Relaxed structures: P63/mmc BN(0001) on R3m ZrCl2(0001)

13 cells of BN(0001) on 7 of ZrCl2(0001), with [2-750] along [41-50]; the film is strained by −0.6% and −0.6% in the plane and −0.1% along its normal. The learned potential PET-MAD placed the film on the substrate, for up to three pairs of terminations. DFT then relaxed up to 6 Å on each side of the interface, with the rest of the substrate held and the rest of the film rigid, and the same atoms of each slab alone.

The interface (78 B, 56 Cl, 78 N and 28 Zr atoms), relaxed in r2SCAN+rVV10:
240
Lattice="-1.6944 8.8046 0 -6.7778 -5.8697 0 0 0 56" pbc="T T F"
Cl -6.777 -1.958 6.701
Cl -3.388 -1.958 6.701
Cl -5.083 0.977 6.701
Cl -1.694 0.977 6.701
Cl -6.777 3.912 6.701
Cl -3.388 3.912 6.701
Cl -1.694 6.847 6.701
Zr -5.084 -2.935 8.419
Zr -6.778 0 8.419
Zr -3.389 0 8.419
Zr -0.001 0 8.419
Zr -5.084 2.935 8.419
Zr -1.695 2.935 8.419
Zr -3.389 5.87 8.419
Cl -6.778 -1.957 10.132
Cl -3.389 -1.957 10.132
Cl -5.083 0.978 10.132
Cl -1.694 0.978 10.132
Cl -6.778 3.913 10.132
Cl -3.389 3.913 10.132
Cl -1.694 6.848 10.132
Cl -5.083 -2.935 13.156
Cl -6.778 0 13.156
Cl -3.389 0 13.156
Cl 0 0 13.156
Cl -5.083 2.935 13.156
Cl -1.694 2.935 13.156
Cl -3.389 5.87 13.156
Zr -6.778 -3.913 14.87
Zr -5.083 -0.978 14.87
Zr -1.694 -0.978 14.87
Zr -6.778 1.957 14.87
Zr -3.389 1.957 14.87
Zr -5.083 4.891 14.87
Zr -1.694 4.891 14.87
Cl -5.083 -2.935 16.584
Cl -6.778 0 16.584
Cl -3.389 0 16.584
Cl 0 0 16.584
Cl -5.083 2.935 16.584
Cl -1.694 2.935 16.584
Cl -3.389 5.87 16.584
Cl -6.778 -3.913 19.63
Cl -5.083 -0.978 19.63
Cl -1.694 -0.978 19.63
Cl -6.778 1.957 19.63
Cl -3.389 1.957 19.63
Cl -5.083 4.891 19.63
Cl -1.694 4.891 19.63
Zr -6.778 -1.957 21.344
Zr -3.389 -1.957 21.344
Zr -5.083 0.978 21.344
Zr -1.694 0.978 21.344
Zr -6.778 3.913 21.344
Zr -3.389 3.913 21.344
Zr -1.694 6.848 21.344
Cl -6.778 -3.913 23.058
Cl -5.083 -0.978 23.058
Cl -1.694 -0.978 23.058
Cl -6.778 1.957 23.058
Cl -3.389 1.957 23.058
Cl -5.083 4.891 23.058
Cl -1.694 4.891 23.058
Cl -6.774 -1.952 26.079
Cl -3.384 -1.953 26.079
Cl -5.079 0.983 26.078
Cl -1.69 0.983 26.079
Cl -6.772 3.917 26.079
Cl -3.384 3.917 26.081
Cl -1.691 6.852 26.079
Zr -6.773 -5.866 27.789
Zr -5.079 -2.931 27.79
Zr -6.773 0.004 27.79
Zr -3.384 0.004 27.79
Zr -5.079 2.938 27.791
Zr -1.689 2.938 27.792
Zr -3.385 5.874 27.791
Cl -6.77 -1.952 29.502
Cl -3.386 -1.951 29.502
Cl -5.079 0.981 29.502
Cl -1.688 0.981 29.502
Cl -6.775 3.917 29.501
Cl -3.385 3.917 29.504
Cl -1.689 6.855 29.502
B -4.985 -0.903 32.749
N -3.681 -0.3 32.747
N -6.549 -4.364 32.764
B -3.941 -3.16 32.775
B -6.419 -2.935 32.771
N -5.115 -2.333 32.751
B -2.508 -1.129 32.765
B -7.461 -0.677 32.786
N -1.204 -0.527 32.763
N -6.158 -0.075 32.755
B -1.075 0.903 32.772
B -3.551 1.13 32.775
B -6.027 1.355 32.765
N -2.248 1.732 32.793
N -4.724 1.958 32.783
N -7.2 2.183 32.762
B -2.117 3.161 32.813
B -4.593 3.387 32.805
B -7.07 3.613 32.769
N -0.814 3.763 32.798
N -3.29 3.989 32.834
N -5.766 4.215 32.787
B -3.159 5.418 32.811
N -1.856 6.02 32.799
N -4.332 6.246 32.787
B -1.726 7.45 32.773
B -6.55 -4.363 36.045
N -3.943 -3.159 36.045
N -6.419 -2.933 36.044
B -5.116 -2.331 36.043
N -2.509 -1.127 36.043
N -4.986 -0.901 36.041
N -7.462 -0.675 36.046
B -1.206 -0.525 36.045
B -3.682 -0.299 36.043
B -6.159 -0.073 36.043
N -1.075 0.905 36.045
N -3.552 1.131 36.044
N -6.029 1.357 36.043
B -2.248 1.733 36.047
B -4.725 1.959 36.046
B -7.202 2.184 36.044
N -2.118 3.163 36.05
N -4.595 3.388 36.049
N -7.071 3.614 36.044
B -0.815 3.765 36.047
B -3.291 3.99 36.05
B -5.768 4.216 36.046
N -3.161 5.42 36.05
B -1.858 6.022 36.047
B -4.334 6.248 36.046
N -1.727 7.452 36.045
N -6.546 -4.356 39.358
B -3.939 -3.152 39.358
B -6.416 -2.926 39.358
N -5.112 -2.324 39.358
B -2.506 -1.12 39.358
B -4.982 -0.894 39.358
B -7.459 -0.669 39.358
N -1.202 -0.518 39.358
N -3.679 -0.292 39.358
N -6.155 -0.067 39.358
B -1.072 0.912 39.358
B -3.548 1.137 39.358
B -6.025 1.363 39.358
N -2.245 1.74 39.358
N -4.721 1.965 39.358
N -7.198 2.191 39.358
B -2.115 3.169 39.358
B -4.591 3.395 39.358
B -7.067 3.621 39.358
N -0.811 3.771 39.358
N -3.288 3.997 39.358
N -5.764 4.223 39.358
B -3.157 5.427 39.358
N -1.854 6.029 39.358
N -4.33 6.255 39.358
B -1.723 7.459 39.358
B -6.546 -4.356 42.591
N -3.939 -3.152 42.591
N -6.416 -2.926 42.591
B -5.112 -2.324 42.591
N -2.506 -1.12 42.591
N -4.982 -0.894 42.591
N -7.459 -0.669 42.591
B -1.202 -0.518 42.591
B -3.679 -0.292 42.591
B -6.155 -0.067 42.591
N -1.072 0.912 42.591
N -3.548 1.137 42.591
N -6.025 1.363 42.591
B -2.245 1.74 42.591
B -4.721 1.965 42.591
B -7.198 2.191 42.591
N -2.115 3.169 42.591
N -4.591 3.395 42.591
N -7.067 3.621 42.591
B -0.811 3.771 42.591
B -3.288 3.997 42.591
B -5.764 4.223 42.591
N -3.157 5.427 42.591
B -1.854 6.029 42.591
B -4.33 6.255 42.591
N -1.723 7.459 42.591
N -6.549 -4.36 45.93
B -3.941 -3.156 45.929
B -6.418 -2.93 45.929
N -5.115 -2.328 45.93
B -2.508 -1.124 45.929
B -4.984 -0.898 45.929
B -7.461 -0.672 45.929
N -1.205 -0.522 45.93
N -3.681 -0.296 45.93
N -6.158 -0.07 45.93
B -1.074 0.908 45.929
B -3.55 1.133 45.929
B -6.027 1.359 45.929
N -2.247 1.736 45.93
N -4.724 1.962 45.93
N -7.2 2.187 45.93
B -2.117 3.165 45.929
B -4.593 3.391 45.929
B -7.07 3.617 45.929
N -0.814 3.768 45.93
N -3.29 3.993 45.93
N -5.767 4.219 45.93
B -3.159 5.423 45.929
N -1.856 6.025 45.93
N -4.333 6.251 45.93
B -1.726 7.455 45.929
B -6.534 -4.359 49.258
N -3.928 -3.155 49.257
N -6.404 -2.929 49.257
B -5.1 -2.327 49.258
N -2.494 -1.123 49.257
N -4.97 -0.897 49.257
N -7.447 -0.671 49.257
B -1.19 -0.521 49.258
B -3.667 -0.295 49.258
B -6.143 -0.069 49.258
N -1.06 0.909 49.257
N -3.537 1.135 49.257
N -6.013 1.361 49.257
B -2.233 1.737 49.258
B -4.709 1.963 49.258
B -7.186 2.188 49.258
N -2.103 3.167 49.257
N -4.579 3.393 49.257
N -7.056 3.618 49.257
B -0.799 3.769 49.258
B -3.276 3.995 49.258
B -5.752 4.22 49.258
N -3.145 5.424 49.257
B -1.842 6.026 49.258
B -4.318 6.252 49.258
N -1.712 7.456 49.257

The strained slab of P63/mmc BN(0001) alone (78 B and 78 N atoms), relaxed in r2SCAN+rVV10:
156
Lattice="-1.6944 8.8046 0 -6.7778 -5.8697 0 0 0 30.24" pbc="T T F"
N -6.543 -4.352 6.839
B -3.936 -3.148 6.838
B -6.412 -2.922 6.838
N -5.109 -2.32 6.838
B -2.502 -1.117 6.837
B -4.978 -0.891 6.838
B -7.455 -0.665 6.838
N -1.199 -0.514 6.839
N -3.675 -0.288 6.839
N -6.152 -0.063 6.838
B -1.068 0.916 6.837
B -3.545 1.141 6.838
B -6.021 1.367 6.838
N -2.242 1.743 6.839
N -4.718 1.969 6.838
N -7.194 2.195 6.838
B -2.111 3.173 6.838
B -4.587 3.399 6.838
B -7.064 3.624 6.838
N -0.807 3.775 6.839
N -3.284 4.001 6.839
N -5.761 4.226 6.838
B -3.153 5.43 6.837
N -1.85 6.033 6.839
N -4.327 6.258 6.839
B -1.72 7.462 6.838
B -6.547 -4.361 10.158
N -3.941 -3.157 10.158
N -6.417 -2.932 10.158
B -5.114 -2.329 10.158
N -2.507 -1.125 10.158
N -4.983 -0.899 10.158
N -7.46 -0.674 10.158
B -1.203 -0.523 10.158
B -3.68 -0.297 10.158
B -6.156 -0.071 10.158
N -1.073 0.907 10.158
N -3.549 1.133 10.158
N -6.026 1.358 10.158
B -2.246 1.735 10.158
B -4.723 1.96 10.158
B -7.199 2.186 10.158
N -2.116 3.164 10.158
N -4.593 3.39 10.158
N -7.069 3.616 10.158
B -0.812 3.766 10.158
B -3.289 3.992 10.158
B -5.765 4.218 10.157
N -3.158 5.422 10.158
B -1.855 6.024 10.157
B -4.331 6.25 10.158
N -1.725 7.453 10.158
N -6.555 -4.35 13.502
B -3.948 -3.146 13.502
B -6.424 -2.92 13.502
N -5.121 -2.318 13.502
B -2.514 -1.114 13.502
B -4.99 -0.888 13.502
B -7.467 -0.663 13.502
N -1.211 -0.512 13.502
N -3.687 -0.286 13.502
N -6.164 -0.061 13.502
B -1.08 0.918 13.502
B -3.557 1.143 13.502
B -6.033 1.369 13.502
N -2.253 1.745 13.502
N -4.73 1.971 13.502
N -7.206 2.197 13.502
B -2.123 3.175 13.502
B -4.599 3.401 13.502
B -7.076 3.627 13.502
N -0.819 3.777 13.502
N -3.296 4.003 13.502
N -5.772 4.229 13.502
B -3.166 5.433 13.502
N -1.862 6.035 13.502
N -4.339 6.261 13.502
B -1.732 7.465 13.502
B -6.555 -4.35 16.736
N -3.948 -3.146 16.736
N -6.424 -2.92 16.736
B -5.121 -2.318 16.736
N -2.514 -1.114 16.736
N -4.99 -0.888 16.736
N -7.467 -0.663 16.736
B -1.211 -0.512 16.736
B -3.687 -0.286 16.736
B -6.164 -0.061 16.736
N -1.08 0.918 16.736
N -3.557 1.143 16.736
N -6.033 1.369 16.736
B -2.253 1.745 16.736
B -4.73 1.971 16.736
B -7.206 2.197 16.736
N -2.123 3.175 16.736
N -4.599 3.401 16.736
N -7.076 3.627 16.736
B -0.819 3.777 16.736
B -3.296 4.003 16.736
B -5.772 4.229 16.736
N -3.166 5.433 16.736
B -1.862 6.035 16.736
B -4.339 6.261 16.736
N -1.732 7.465 16.736
N -6.557 -4.354 20.074
B -3.95 -3.15 20.073
B -6.426 -2.924 20.073
N -5.123 -2.322 20.074
B -2.516 -1.118 20.073
B -4.993 -0.893 20.073
B -7.469 -0.667 20.073
N -1.213 -0.516 20.074
N -3.69 -0.29 20.074
N -6.166 -0.064 20.074
B -1.082 0.914 20.073
B -3.559 1.139 20.073
B -6.035 1.365 20.073
N -2.256 1.742 20.074
N -4.732 1.967 20.074
N -7.209 2.193 20.074
B -2.125 3.171 20.073
B -4.602 3.397 20.073
B -7.078 3.623 20.073
N -0.822 3.773 20.074
N -3.299 3.999 20.074
N -5.775 4.225 20.074
B -3.168 5.429 20.073
N -1.865 6.031 20.074
N -4.341 6.257 20.074
B -1.734 7.461 20.073
B -6.543 -4.353 23.403
N -3.936 -3.149 23.401
N -6.412 -2.923 23.401
B -5.109 -2.321 23.403
N -2.502 -1.117 23.401
N -4.979 -0.891 23.401
N -7.455 -0.665 23.401
B -1.199 -0.515 23.403
B -3.675 -0.289 23.403
B -6.152 -0.063 23.403
N -1.068 0.915 23.401
N -3.545 1.141 23.401
N -6.021 1.367 23.401
B -2.241 1.743 23.403
B -4.718 1.968 23.403
B -7.194 2.194 23.403
N -2.111 3.173 23.401
N -4.588 3.398 23.401
N -7.064 3.624 23.401
B -0.807 3.775 23.403
B -3.284 4 23.403
B -5.76 4.226 23.403
N -3.154 5.43 23.401
B -1.85 6.032 23.403
B -4.327 6.258 23.403
N -1.72 7.462 23.401
